Relaxed structures: amorphous SiO2/HfO2 with an oxide layer of 50% Gd and 50% Sr

Each slab has the added oxide between SiO2 below and HfO2 above. Learned potentials melted, quenched and relaxed it. DFT then relaxed only its middle, for up to 12 steps.

A slab (Gd4Hf24O106Si24Sr4), relaxed in r2SCAN:
162
Lattice="10.5 0 0 0 10.5 0 0 0 30" pbc="T T F"
O 8.34 2.939 5.492
O 9.342 5.638 5.731
O 2.795 9.296 5.922
O 4.373 0.968 6.08
O 0.444 3.66 6.09
O 0.24 7.899 6.055
Si 9.357 4.074 6.178
O 2.63 5.498 6.196
O 7.881 7.636 6.452
O 5.598 9.187 6.502
O 5.832 3.13 6.62
Si 9.432 7.019 6.599
Si 4.148 9.952 6.627
O 2.979 3.093 6.696
Si 1.805 4.212 6.821
O 5.072 6.774 6.789
Si 1.552 8.604 6.795
Si 4.413 2.364 6.928
Si 7.42 2.819 6.9
Si 6.339 7.835 7.066
Si 3.541 6.37 7.244
O 8.438 3.956 7.576
O 2.469 7.542 7.659
O 0.802 9.751 7.658
O 7.462 1.465 7.833
O 9.897 6.681 8.139
O 3.784 10.035 8.22
O 1.189 4.68 8.278
O 4.423 2.023 8.516
O 3.766 5.393 8.519
O 6.7 7.83 8.644
Si 0.62 0.262 8.897
O 9.77 1.144 8.884
O 1.883 1.278 8.898
Si 3.447 0.871 9.081
Si 0.252 5.694 9.139
Si 8.202 1.289 9.288
Si 3.139 6.279 9.844
O 1.491 6.574 9.773
O 4.263 7.467 9.782
O 8.232 2.745 9.996
Si 5.807 7.91 10.049
O 0.984 9.911 10.233
O 7.644 0.213 10.318
O 9.834 4.891 10.25
O 3.83 0.794 10.607
O 5.785 9.341 10.739
Si 9.199 3.545 10.992
O 6.468 6.931 11.224
O 3.068 5.868 11.436
Si 1.546 9.726 11.726
Si 6.763 10.332 11.744
O 10.369 2.796 11.839
O 2.496 8.439 11.818
Si 3.954 0.957 12.182
O 8.103 3.841 12.241
Si 2.124 6.926 12.319
O 0.545 6.826 12.458
O 5.361 0.314 12.606
O 2.435 0.391 12.584
O 7.701 1.107 12.588
O 0.228 9.856 12.61
Si 6.791 7.431 12.735
O 7.379 9.007 12.665
O 3.907 2.436 12.822
Si 7.68 2.571 13.255
O 4.614 4.785 13.545
Gd 0.338 1.474 13.577
Sr 10.018 5.006 13.637
O 7.979 6.728 13.581
O 2.828 6.787 13.815
O 5.479 7.258 13.764
Gd 9.578 8.435 13.793
O 6.293 2.9 14.006
Si 4.703 3.229 14.003
Si 4.28 6.197 14.221
O 8.869 2.712 14.399
O 9.787 10.49 14.844
O 10.482 6.855 15.02
O 0.794 3.221 15.247
O 4.058 2.96 15.443
O 4.232 6.018 15.835
Sr 6.865 6.788 16.003
Hf 9.546 2.868 16.354
O 8.653 8.369 16.4
Gd 2.56 4.058 16.625
Hf 9.477 10.211 16.745
O 8.192 1.377 16.876
O 9.434 4.781 16.911
Hf 10.307 7.172 16.887
Sr 3.077 7.985 16.898
O 0.706 8.899 16.957
O 0.307 1.353 17.062
O 5.586 8.316 17.192
O 1.373 5.928 17.535
Sr 5.92 1.624 18.161
O 4.131 3.703 18.398
O 1.412 3.316 18.536
O 9.596 6.717 18.833
O 9.458 3.106 18.908
O 4.06 6.786 18.935
O 4.485 10.08 18.892
O 9.641 10.367 18.869
Hf 0.297 1.533 19.033
Hf 0.133 4.917 18.954
Hf 5.55 8.335 19.095
Hf 5.283 5.066 19.274
O 6.72 6.494 19.337
O 6.729 3.749 19.445
O 1.94 1.102 19.986
O 7.305 8.804 19.954
O 2.042 8.601 20.122
O 7.306 1.266 20.16
Gd 2.921 3.166 20.335
O 1.609 5.322 20.317
Hf 8.443 6.955 20.395
Hf 8.216 3.024 20.494
Hf 3.304 10.225 20.485
Hf 8.552 10.236 20.511
Hf 2.825 6.911 20.558
O 9.284 4.997 20.793
O 4.312 1.477 21.005
O 9.753 1.525 20.97
O 4.37 5.011 20.974
O 4.464 8.425 21.006
O 9.577 8.476 21.05
O 3.171 3.244 22.611
O 8.422 3.244 22.602
O 3.172 6.743 22.613
O 8.423 6.744 22.602
O 3.171 10.246 22.613
O 8.422 10.245 22.602
O 0.449 3.241 22.802
O 5.697 3.24 22.807
O 0.45 6.741 22.8
O 5.697 6.739 22.805
O 0.448 10.239 22.803
O 5.697 10.24 22.807
Hf 4.584 1.49 23.099
Hf 9.836 1.49 23.087
Hf 4.584 4.989 23.098
Hf 9.836 4.99 23.087
Hf 4.585 8.489 23.097
Hf 9.836 8.49 23.086
Hf 1.919 3.239 24.195
Hf 7.173 3.239 24.189
Hf 1.918 6.739 24.194
Hf 7.173 6.739 24.188
Hf 1.919 10.239 24.195
Hf 7.173 10.238 24.189
O 0.772 1.49 24.615
O 3.213 1.493 24.571
O 6.026 1.489 24.62
O 8.466 1.492 24.559
O 0.772 4.991 24.616
O 3.213 4.99 24.57
O 6.026 4.989 24.62
O 8.465 4.992 24.557
O 0.771 8.489 24.617
O 3.213 8.492 24.569
O 6.025 8.489 24.62
O 8.465 8.491 24.556

A slab (Gd4Hf24O106Si24Sr4), relaxed in r2SCAN:
162
Lattice="10.5 0 0 0 10.5 0 0 0 29" pbc="T T F"
O 9.453 3.037 5.142
O 6.88 1.986 5.153
O 0.9 5.006 5.246
O 8.8 5.603 5.367
O 7.811 8.13 5.388
O 8.746 0.333 5.526
O 3.539 5.602 5.544
O 6.226 5.941 5.646
Si 8.409 1.913 5.729
O 4.389 0.881 5.805
Si 9.922 4.499 5.762
O 1.839 7.519 5.756
O 4.967 3.49 5.851
Si 2.026 5.938 6.01
Si 7.684 6.596 5.989
Si 5.539 1.998 6.075
O 10.185 8.838 6.075
Si 8.664 9.329 6.136
O 2.057 10.131 6.057
Si 4.941 5.082 6.162
Si 1.22 8.806 6.499
Si 3.386 0.126 6.846
O 8.416 2.32 7.3
O 10.035 4.465 7.391
O 3.985 9.291 7.532
O 5.978 1.661 7.621
O 1.813 5.718 7.611
O 7.998 6.759 7.604
O 8.048 9.364 7.656
O 4.933 5.23 7.766
O 3.024 1.074 8.09
O 1.264 8.725 8.121
O 1.68 3.224 8.188
Si 0.859 4.606 8.305
O 5.887 7.891 8.315
Si 7.259 2.281 8.415
Si 7.469 8.053 8.456
Si 4.512 8.521 8.833
Si 2.811 2.395 8.93
O 6.795 3.736 8.935
O 4.199 3.163 9.096
Si 5.291 4.341 9.071
O 10.273 0.235 9.474
O 7.79 1.301 9.575
Si 0.794 9.422 9.588
O 0.581 4.937 9.857
O 7.806 7.98 9.996
O 3.842 8.089 10.116
O 10.374 8.285 10.332
O 2.226 2.061 10.363
Si 9.089 0.847 10.473
O 5.23 5.046 10.518
O 1.964 9.875 10.613
Si 8.929 8.459 11.042
Si 1.234 5.06 11.331
O 2.781 5.539 11.286
O 8.647 10.014 11.4
O 9.326 1.917 11.616
Si 4.184 4.859 11.764
Si 2.377 2.529 11.884
O 3.826 3.264 12.062
Si 2.602 10.099 12.112
O 1.242 3.665 12.187
O 0.475 6.172 12.171
O 4.239 10.095 12.159
O 8.71 7.548 12.359
O 2.17 1.158 12.688
O 4.809 5.442 13.094
Si 9.751 6.533 13.148
O 1.937 9.238 13.27
Gd 8.448 1.171 13.56
O 8.956 5.243 13.629
Si 4.962 9.919 13.676
Gd 6.838 4.62 13.803
O 6.567 10.297 13.78
Sr 2.868 7.178 14.178
O 4.884 8.374 14.151
O 10.389 7.452 14.287
O 7.123 2.648 14.493
O 4.04 0.355 14.633
O 10.226 1.348 14.766
Sr 7.107 7.968 14.797
Gd 1.733 0.373 15.092
O 6.672 5.687 15.561
Sr 0.001 3.757 15.713
Sr 5.111 1.896 15.956
O 1.672 5.931 16.1
O 2.474 2.243 16.222
Hf 0.025 7.521 16.249
O 1.742 8.897 16.264
O 8.805 8.634 16.567
O 9.467 5.958 16.692
Gd 7.5 5.433 17.542
O 8.885 3.526 17.808
O 3.618 0.297 17.859
O 6.37 0.428 17.873
O 6.225 3.431 17.855
O 6.519 7.617 17.893
O 1.13 0.414 18.021
O 8.905 0.493 18.036
O 1.013 3.811 17.985
Hf 2.144 5.636 17.985
O 0.895 7.44 18.146
Hf 7.716 9.299 18.119
Hf 2.359 2.12 18.19
O 3.546 4.226 18.322
O 3.529 7.119 18.289
Hf 2.36 9.149 18.25
Hf 7.721 2.054 18.467
Hf 4.965 0.328 19.44
Hf 5.182 7.511 19.415
Hf 10.304 0.383 19.518
Hf 5.078 3.731 19.474
Hf 10.154 3.852 19.476
O 9.009 5.62 19.52
O 9.111 8.921 19.496
O 3.879 2.062 19.607
Hf 10.15 7.206 19.663
O 3.904 9.127 19.684
O 5.954 5.604 19.798
O 1.087 2.112 19.946
O 9.081 2.134 19.945
O 1.122 5.594 19.936
O 6.419 9.198 19.933
O 6.375 2.071 20.017
O 1.144 9.198 19.974
O 5.205 0.367 21.616
O 10.454 0.364 21.613
O 5.204 3.864 21.617
O 10.453 3.86 21.609
O 5.204 7.365 21.616
O 10.451 7.363 21.609
O 2.484 0.363 21.808
O 7.734 0.369 21.811
O 2.484 3.866 21.804
O 7.732 3.867 21.81
O 2.483 7.364 21.809
O 7.733 7.368 21.816
Hf 1.369 2.114 22.09
Hf 6.618 2.117 22.1
Hf 1.371 5.613 22.091
Hf 6.621 5.617 22.101
Hf 1.371 9.114 22.092
Hf 6.622 9.118 22.099
Hf 3.956 0.364 23.2
Hf 9.208 0.366 23.199
Hf 3.954 3.864 23.2
Hf 9.209 3.864 23.198
Hf 3.957 7.363 23.201
Hf 9.211 7.365 23.2
O 0.006 2.115 23.569
O 2.812 2.117 23.616
O 5.254 2.114 23.576
O 8.063 2.118 23.624
O 0.007 5.612 23.566
O 2.812 5.614 23.621
O 5.255 5.616 23.575
O 8.065 5.615 23.627
O 0.007 9.11 23.568
O 2.812 9.115 23.622
O 5.255 9.114 23.572
O 8.065 9.121 23.626

A slab (Gd4Hf24O106Si24Sr4), relaxed in r2SCAN:
162
Lattice="10.5 0 0 0 10.5 0 0 0 30" pbc="T T F"
O 8.882 0.385 5.37
O 0.942 1.291 5.464
O 3.593 0.827 5.597
O 0.524 9.231 5.593
O 6.196 0.616 5.683
O 0.556 6.672 5.825
Si 10.387 0.167 5.95
O 2.601 3.229 6.106
Si 7.65 1.052 6.216
Si 2.325 1.642 6.206
O 7.774 2.646 6.163
O 9.667 4.363 6.322
O 2.803 8.039 6.329
Si 1.197 8.036 6.445
O 5.389 7.23 6.512
Si 4.857 0.524 6.581
O 7.023 5.058 6.586
Si 8.195 3.984 6.942
O 4.294 5.002 6.917
Si 0.125 5.529 6.891
Si 5.708 5.776 7.174
Si 4.173 8.086 7.19
Si 2.924 4.26 7.321
O 4.696 9.592 7.282
O 10.269 0.291 7.561
O 1.544 5.079 7.551
O 7.701 0.554 7.768
O 2.305 1.253 7.809
O 4.858 1.587 7.839
O 9.619 6.216 7.985
O 0.794 8.129 8.043
O 8.339 3.732 8.539
O 8.791 8.791 8.465
Si 8.999 10.402 8.471
Si 3.509 1.893 8.716
O 3.242 3.494 8.726
O 3.883 7.493 8.684
Si 9.894 7.629 8.721
O 5.988 5.991 8.762
Si 5.106 7.035 9.742
O 10.364 2.619 9.751
Si 9.011 3.395 9.931
O 9.313 0.236 10.035
O 3.413 1.298 10.172
O 10.198 7.185 10.241
O 5.907 8.354 10.302
O 7.837 2.421 10.639
Gd 1.142 1.09 10.68
O 9.101 4.741 10.828
O 4.587 6.285 11.08
Si 8.428 0.998 11.23
O 7.078 0.096 11.323
Si 9.798 6.096 11.383
Sr 5.316 1.905 11.575
Si 6.081 9.284 11.668
O 1.503 2.773 11.86
O 3.909 4.075 12.197
O 4.751 9.957 12.216
O 0.499 5.399 12.306
O 8.734 6.851 12.273
O 9.381 1.392 12.433
O 1.228 10.271 12.462
Si 4.382 5.602 12.554
O 1.157 7.721 12.62
O 6.887 8.499 12.798
Si 2.721 3.101 12.852
O 3.635 1.843 13.233
O 3.086 6.233 13.329
Gd 10.022 3.367 13.449
Si 1.426 6.303 13.376
Si 8.251 7.918 13.411
Si 0.627 9.065 13.356
O 5.728 5.622 13.454
O 9.503 8.962 13.538
O 1.859 3.732 14.05
O 8.134 4.421 14.029
Gd 3.248 10.347 14.01
Si 7.017 5.493 14.54
O 7.863 6.944 14.637
O 1.341 9.171 14.808
O 0.849 6.209 14.852
O 7.723 9.819 15.324
O 10.341 3.04 15.594
O 4.514 9.704 15.645
O 2.343 1.145 15.661
Hf 1.784 2.97 15.984
O 6.558 5.312 16.06
O 3.175 4.358 16.231
Sr 2.628 7.298 16.262
Sr 9.784 10.315 16.261
Sr 9.542 5.47 16.486
Hf 6.29 10.278 16.472
O 5.518 1.616 16.759
Gd 3.465 0.55 17.562
O 7.867 0.731 17.775
O 4.539 6.479 17.835
O 8.159 7.03 17.75
O 8.062 4.024 17.881
O 2.161 2.554 17.998
O 2.431 9.108 18.033
Hf 6.795 2.519 18.057
Hf 3.527 4.627 18.112
O 1.815 5.787 18.142
Hf 6.587 5.781 18.151
O 5.303 9.786 18.184
O 5.419 3.967 18.406
O 9.861 9.342 18.677
Hf 4.645 8.183 19.047
O 9.921 2.27 19.076
O 9.82 5.749 19.228
O 6.328 7.381 19.452
Hf 8.805 7.687 19.545
Hf 8.925 0.488 19.662
O 2.949 0.547 19.823
Hf 9.01 3.999 19.807
Hf 1.461 9.263 19.833
Hf 1.381 2.273 19.924
O 7.349 2.202 19.952
O 2.933 4.05 19.97
Hf 1.241 5.84 20.045
O 2.982 7.5 20.034
O 7.331 5.266 20.054
O 7.741 9.367 20.214
O 0.346 7.667 20.346
O 0.433 0.442 20.354
O 0.469 3.988 20.563
O 4.875 9.158 21.046
O 4.87 2.2 21.221
O 4.843 5.701 21.293
O 8.314 7.338 21.644
Hf 3.86 0.483 21.728
O 8.38 0.661 21.688
O 8.351 3.836 21.721
O 2.405 2.184 21.784
Hf 3.931 3.939 21.791
O 2.394 5.774 21.831
O 2.407 9.263 21.784
Hf 3.914 7.399 21.894
Hf 6.812 5.71 22.05
Hf 6.813 2.206 22.05
Hf 6.813 9.207 22.053
O 5.923 0.457 22.675
O 10.398 2.197 22.706
O 5.925 3.957 22.668
O 10.397 5.703 22.709
O 5.922 7.457 22.677
O 10.397 9.201 22.718
Hf 9.335 0.455 23.423
Hf 9.337 3.955 23.41
Hf 9.335 7.455 23.419
O 2.975 0.453 23.596
Hf 1.649 2.202 23.643
O 2.977 3.957 23.595
Hf 1.65 5.704 23.645
O 2.979 7.455 23.606
Hf 1.65 9.201 23.648
O 8.121 2.205 23.769
O 8.119 5.699 23.765
O 8.118 9.201 23.776
O 0.61 0.455 24.492
O 0.61 3.95 24.483
O 0.608 7.45 24.49

A slab (Gd4Hf24O106Si24Sr4), relaxed in r2SCAN:
162
Lattice="10.5 0 0 0 10.5 0 0 0 29" pbc="T T F"
O 8.595 2.858 5.154
O 0.786 3.398 5.33
O 10.207 0.818 5.418
O 5.875 2.416 5.475
O 2.65 5.409 5.492
O 3.262 2.797 5.628
O 3.583 8.041 5.702
O 1.741 9.798 5.694
Si 10.053 2.413 5.756
O 4.184 0.282 5.914
Si 2.167 3.931 6.033
Si 7.246 3.088 6.055
O 9.866 8.601 6.112
Si 4.482 1.883 6.159
Si 0.245 10.005 6.228
O 7.181 4.684 6.337
O 5.073 6.066 6.266
Si 3.532 6.531 6.306
O 7.477 7.368 6.303
Si 3.209 9.513 6.289
Si 6.567 6.095 6.84
Si 8.673 8.107 7.136
O 10.048 2.59 7.366
O 7.49 2.323 7.464
O 4.572 2.184 7.748
O 2.063 4.099 7.668
O 2.935 6.519 7.826
O 0.291 10.341 7.818
O 3.147 9.309 7.892
O 8.343 9.506 7.931
Si 8.811 2.454 8.386
O 8.938 7.068 8.405
O 6.499 6.269 8.461
Si 2.335 5.307 8.738
O 5.483 10.306 8.672
Si 9.527 10.202 8.828
Si 4.987 1.344 9.064
Si 4.023 9.717 9.2
O 8.972 1.14 9.311
O 0.735 5.526 9.279
O 9.133 3.692 9.395
Si 7.707 6.808 9.43
O 3.603 0.726 9.775
O 3.181 4.88 10.029
O 5.993 2.121 10.061
Si 9.886 4.975 10.065
O 9.913 9.322 10.103
O 7.114 8.1 10.174
O 8.527 5.858 10.436
O 4.095 8.611 10.361
O 6.999 0.047 11.359
Si 7.184 8.959 11.544
Si 6.474 1.597 11.552
O 10.43 4.718 11.596
Si 3.479 5.158 11.613
O 4.59 6.336 11.609
O 0.384 7.446 11.644
Si 10.114 8.892 11.668
Si 4.446 7.939 11.827
O 4.108 3.851 12.308
O 8.592 8.683 12.278
O 5.086 1.436 12.425
O 7.525 2.423 12.406
O 5.914 8.434 12.423
O 0.357 10.076 12.436
O 2.162 5.602 12.461
Si 0.568 6.029 12.454
Sr 10.025 2.231 12.949
O 3.381 8.305 12.934
O 2.49 1.84 13.095
Si 3.984 2.43 13.15
Gd 2.326 10.127 13.49
O 10.375 6.143 13.854
Sr 6.7 0.693 14.573
Sr 6.624 4.466 14.586
O 4.475 2.715 14.681
O 4.301 10.447 14.713
O 9.111 1.192 14.869
O 4.723 5.698 15.023
O 9.512 3.743 15.152
Sr 4.843 8.043 15.277
Gd 3.04 4.616 15.586
O 1.847 10.247 15.574
Si 8.999 2.397 15.926
Gd 9.875 5.833 15.944
O 6.665 9.469 16.147
Hf 3.48 0.94 16.179
O 7.35 2.625 16.205
O 1.646 6.185 16.188
O 2.188 2.473 16.287
O 7.595 6.025 16.276
O 9.641 2.175 17.395
Gd 1.034 9.457 17.444
O 5.123 1.34 17.543
O 10.391 7.42 17.691
O 5.212 7.677 17.713
O 2.826 4.512 17.824
O 3.126 0.003 17.937
O 5.618 4.408 17.938
O 0.212 4.537 17.874
Hf 6.651 6.227 18.013
Hf 6.834 9.616 18.036
Hf 1.284 2.739 18.056
O 8.963 9.634 18.095
Hf 6.657 2.622 18.157
Hf 1.579 6.198 18.25
O 0.812 0.837 18.415
O 2.476 8.034 18.387
O 7.414 0.864 18.867
O 8.346 5.902 18.993
O 7.335 8.002 19.044
Hf 9.489 0.854 19.289
Hf 4.127 0.963 19.374
O 2.872 2.561 19.378
O 8.039 3.189 19.386
Hf 4.099 4.364 19.409
Hf 4.144 7.74 19.43
Hf 9.32 7.88 19.351
Hf 9.508 4.425 19.527
O 5.171 9.64 19.743
O 2.978 6.033 19.763
O 5.359 2.613 19.88
O 0.118 2.681 19.924
O 5.44 6.102 19.881
O 0.211 6.204 19.948
O 10.455 9.546 19.986
O 9.428 0.877 21.55
O 4.178 0.871 21.556
O 4.174 4.374 21.553
O 9.423 4.376 21.551
O 4.177 7.874 21.556
O 9.426 7.868 21.553
O 6.706 0.871 21.743
O 6.701 4.371 21.744
O 6.703 7.871 21.744
O 1.454 0.869 21.752
O 1.452 4.371 21.756
O 1.454 7.865 21.755
Hf 0.339 2.62 22.038
Hf 5.588 2.62 22.035
Hf 0.337 6.118 22.043
Hf 5.587 6.121 22.033
Hf 0.341 9.618 22.037
Hf 5.587 9.621 22.038
Hf 2.925 0.868 23.141
Hf 8.175 0.871 23.133
Hf 2.926 4.368 23.142
Hf 8.172 4.37 23.135
Hf 2.925 7.867 23.143
Hf 8.172 7.869 23.136
O 4.218 2.62 23.507
O 9.466 2.623 23.506
O 4.221 6.121 23.51
O 9.467 6.12 23.515
O 4.218 9.623 23.513
O 9.467 9.623 23.504
O 1.776 2.619 23.568
O 7.025 2.62 23.561
O 1.778 6.118 23.574
O 7.025 6.121 23.559
O 1.776 9.617 23.566
O 7.026 9.621 23.561

A slab (Gd4Hf24O106Si24Sr4), relaxed in r2SCAN:
162
Lattice="10.5 0 0 0 10.5 0 0 0 29" pbc="T T F"
O 2.804 2.815 5.187
O 8.186 3.61 5.168
O 5.684 2.677 5.334
O 4.209 0.537 5.398
O 9.304 6.249 5.425
O 0.268 4.088 5.508
O 7.726 0.898 5.552
O 0.856 7.983 5.609
Si 4.201 2.12 5.76
Si 7.235 2.443 5.843
Si 9.264 4.665 5.841
O 6.186 9.282 5.83
O 3.549 8.567 5.918
O 8.827 8.846 5.851
Si 1.425 3.113 6.079
Si 9.853 7.605 6.161
Si 4.667 9.713 6.219
Si 7.643 9.903 6.244
O 0.707 1.694 6.472
Si 2.077 8.446 6.593
O 1.689 9.894 7.198
O 4.124 2.274 7.366
O 8.797 4.752 7.396
O 7.365 2.613 7.465
O 1.978 3.761 7.464
Si 0.971 0.713 7.755
O 2.145 7.383 7.826
O 10.065 7.369 7.787
O 4.688 10.034 7.807
O 7.71 10.076 7.854
Si 2.926 2.761 8.333
Si 7.881 3.848 8.383
O 10.11 0.345 8.518
O 1.993 1.491 8.763
Si 0.854 7.152 8.79
Si 8.615 0.123 9.08
O 6.495 4.325 9.115
Si 4.934 9.576 9.331
O 0.706 5.724 9.574
O 3.395 3.389 9.7
O 8.973 4.155 9.687
O 5.961 8.359 9.738
O 0.704 8.358 9.85
O 8.053 1.394 9.916
O 5.392 0.444 10.072
O 3.537 9.169 10.114
O 8.683 9.36 10.059
Si 9.872 5.282 10.496
Si 9.768 8.356 10.608
Si 6.295 4.542 10.738
O 9.202 6.832 10.665
O 6.767 6.056 11.056
Si 6.231 7.584 11.199
Si 3.603 3.41 11.308
O 4.803 4.521 11.362
Si 7.894 1.911 11.496
O 7.131 3.365 11.47
Si 5.225 0.778 11.64
Si 3.723 8.776 11.679
O 4.688 7.49 11.826
O 4.278 2.028 11.862
O 10.118 4.925 12.046
O 10.146 8.824 12.097
O 7.219 8.336 12.196
O 6.714 0.966 12.255
O 9.236 1.831 12.291
O 2.381 3.712 12.252
O 2.339 8.393 12.392
O 4.509 10.018 12.438
Si 0.901 8.674 13.117
Sr 2.307 5.807 13.343
Gd 8.749 7.144 13.385
Gd 10.317 3.215 13.664
O 0.532 7.361 13.944
O 1.047 10.066 13.921
O 9.007 9.304 14.515
Sr 6.678 9.812 14.459
O 7.066 7.061 14.628
O 8.569 3.928 14.744
O 4.133 5.822 14.838
O 1.315 4.153 15
Si 10.259 10.165 15.034
O 10.04 1.251 15.34
Sr 3.558 3.397 15.333
Hf 5.624 6.573 15.79
O 6.459 1.587 16.015
O 3.791 1.058 16.122
Hf 7.548 3.227 16.22
O 5.149 8.543 16.16
O 0.568 9.464 16.265
Gd 2.886 9.524 16.273
O 6.125 4.606 16.381
Sr 0.488 4.982 17.202
Hf 5.131 1.355 17.62
Gd 10.433 1.372 17.606
O 9.064 3.286 17.582
O 2.05 7.645 17.558
O 4.153 3.328 17.838
O 6.826 6.779 17.761
O 9.691 6.927 17.942
O 4.428 6.566 17.966
O 4.122 9.956 18.025
O 9.261 9.986 17.953
O 1.41 2.761 18.299
Hf 5.598 8.444 18.318
Hf 0.31 8.569 18.254
O 1.501 10.454 18.33
O 6.602 2.869 18.409
Hf 5.567 4.859 18.413
O 6.487 10.44 18.391
O 1.876 5.147 19.2
Hf 2.861 6.804 19.336
Hf 2.853 3.361 19.422
Hf 8.295 6.716 19.372
Hf 8.289 3.382 19.512
Hf 8.129 10.085 19.52
Hf 2.909 10.053 19.602
O 7.056 5.046 19.677
O 7.03 8.346 19.715
O 3.902 1.444 19.814
O 9.138 1.482 19.841
O 9.489 4.949 19.945
O 1.658 8.399 19.881
O 4.282 8.412 19.948
O 4.279 4.909 19.991
O 9.495 8.491 19.991
O 3.016 3.201 21.604
O 8.266 3.209 21.607
O 3.021 6.707 21.603
O 8.269 6.706 21.609
O 3.019 10.213 21.608
O 8.27 10.206 21.608
O 0.294 3.207 21.804
O 5.544 3.204 21.801
O 0.297 6.705 21.797
O 5.547 6.707 21.805
O 0.296 10.206 21.806
O 5.549 10.207 21.799
Hf 4.43 1.455 22.092
Hf 9.682 1.456 22.092
Hf 4.434 4.955 22.087
Hf 9.68 4.956 22.092
Hf 4.434 8.457 22.089
Hf 9.683 8.455 22.092
Hf 1.768 3.205 23.191
Hf 7.015 3.205 23.192
Hf 1.769 6.704 23.187
Hf 7.019 6.705 23.195
Hf 1.768 10.206 23.193
Hf 7.018 10.206 23.191
O 0.62 1.456 23.619
O 3.061 1.457 23.567
O 5.869 1.455 23.618
O 8.31 1.458 23.563
O 0.621 4.958 23.617
O 3.063 4.955 23.557
O 5.87 4.956 23.616
O 8.312 4.957 23.567
O 0.622 8.453 23.618
O 3.063 8.458 23.559
O 5.871 8.459 23.619
O 8.313 8.456 23.565

A slab (Gd4Hf24O106Si24Sr4), relaxed in r2SCAN:
162
Lattice="10.5 0 0 0 10.5 0 0 0 29" pbc="T T F"
O 7.322 1.73 5.2
O 6.641 9.567 5.28
O 9.236 10.458 5.309
O 0.609 8.67 5.425
O 7.77 4.581 5.518
O 7.495 7.1 5.466
O 1.306 0.767 5.668
O 10.034 6.24 5.731
Si 7.697 0.242 5.752
O 2.22 6.694 5.925
O 4.83 7.526 5.867
Si 6.352 8.117 6.012
Si 0.179 10.134 5.963
O 3.028 2.708 6.139
Si 7.357 3.101 6.106
Si 8.454 5.959 6.108
O 4.219 4.967 6.228
Si 0.727 7.261 6.226
Si 3.73 6.478 6.492
O 5.844 3.1 6.724
Si 1.938 1.7 6.84
Si 4.263 3.494 6.895
O 8.655 2.882 7.035
O 7.672 0.173 7.386
O 0.671 2.4 7.641
O 6.643 8.289 7.595
O 0.143 10.117 7.593
O 8.443 6.073 7.741
O 0.541 7.594 7.826
O 2.887 0.908 7.927
O 3.634 6.554 8.09
Si 9.725 2.888 8.223
Si 7.491 9.409 8.395
O 3.903 3.24 8.487
Si 0.024 8.908 8.674
O 10.012 4.357 8.857
O 8.905 8.796 8.919
Si 3.509 1.78 9.149
Si 8.956 5.504 9.196
O 4.394 9.055 9.434
O 9.188 1.96 9.48
Si 4.048 7.436 9.466
O 4.819 1.072 9.755
O 6.804 9.787 9.758
O 0.866 9.353 9.914
O 7.644 4.95 10.046
O 5.171 6.576 10.146
O 9.716 6.548 10.185
O 2.407 1.934 10.313
Si 5.303 10.125 10.252
O 2.717 7.58 10.461
Si 9.13 1.815 11.124
Si 1.705 8.686 11.123
Sr 7.273 7.348 11.162
Si 7.203 4.131 11.444
Sr 3.537 5.035 11.394
O 0.144 1.432 11.598
O 5.865 3.252 11.593
O 8.107 0.682 11.684
Si 1.759 1.262 11.662
O 8.545 3.218 11.742
O 1.185 5.211 11.658
Si 0.058 6.311 11.694
O 2.216 10.102 11.839
O 5.619 10.065 11.847
O 0.686 7.84 12.017
O 6.885 5.317 12.544
O 9.332 6.199 12.703
Si 7.138 10.264 12.658
O 2.449 1.922 12.93
O 4.595 6.641 12.87
O 7.787 8.834 12.946
Si 5.751 5.941 13.648
Gd 5.838 2.557 13.881
O 6.678 0.485 14.018
Gd 2.963 0.307 14.419
Gd 9.138 7.452 14.512
O 5.285 4.68 14.598
O 6.709 6.73 14.719
O 0.775 7.035 15.009
O 4.39 1.745 15.287
O 7.296 3.184 15.325
O 3.652 8.897 15.321
O 1.083 9.912 15.339
Sr 0.976 4.633 15.454
O 9.978 1.726 15.725
Sr 6.097 9.073 15.767
O 8.652 9.061 15.986
Hf 6.803 4.988 16.102
O 8.678 5.846 16.132
Hf 2.114 7.962 16.132
Si 0.668 0.766 16.174
O 2.09 1.571 16.21
O 2.901 6.134 16.521
Gd 8.148 1.899 16.943
Hf 4.005 1.962 17.288
O 5.745 0.844 17.402
O 5.744 6.427 17.449
O 5.316 3.778 17.498
O 0.224 0.157 17.655
O 7.847 4.065 17.666
O 0.112 4.257 17.682
O 0.069 7.243 17.708
Hf 9.323 9.015 17.777
O 2.847 3.562 18.023
Hf 3.97 5.321 17.972
O 2.3 8.543 18.146
Hf 9.144 5.647 18.155
O 7.975 10.293 18.335
O 8.135 7.559 18.441
O 3.086 0.768 18.608
O 7.684 2.085 19.237
Hf 1.266 3.952 19.233
Hf 1.386 0.291 19.321
Hf 6.362 0.45 19.287
Hf 6.593 3.726 19.317
O 2.493 5.715 19.308
Hf 6.435 7.107 19.316
Hf 1.282 7.33 19.31
O 7.699 5.466 19.65
O 0.553 2.071 19.708
O 5.627 8.997 19.696
O 5.212 2.144 19.803
O 5.131 5.505 19.772
O 10.493 5.603 19.82
O 0.153 9.079 19.786
O 1.249 0.308 21.438
O 6.498 0.309 21.428
O 1.248 3.807 21.435
O 6.496 3.811 21.428
O 1.25 7.312 21.434
O 6.498 7.308 21.426
O 3.971 0.312 21.621
O 9.223 0.309 21.628
O 3.967 3.809 21.62
O 9.222 3.811 21.628
O 3.972 7.31 21.628
O 9.22 7.312 21.622
Hf 5.087 2.061 21.907
Hf 10.339 2.06 21.92
Hf 5.084 5.559 21.91
Hf 10.335 5.563 21.913
Hf 5.087 9.061 21.907
Hf 10.339 9.06 21.919
Hf 2.505 0.309 23.019
Hf 7.751 0.308 23.014
Hf 2.501 3.808 23.018
Hf 7.748 3.809 23.014
Hf 2.501 7.309 23.018
Hf 7.748 7.309 23.013
O 1.206 2.061 23.395
O 3.65 2.06 23.437
O 6.455 2.062 23.381
O 8.896 2.059 23.441
O 1.203 5.564 23.386
O 3.645 5.556 23.438
O 6.451 5.56 23.385
O 8.893 5.562 23.437
O 1.209 9.059 23.393
O 3.651 9.063 23.437
O 6.455 9.061 23.382
O 8.897 9.057 23.441
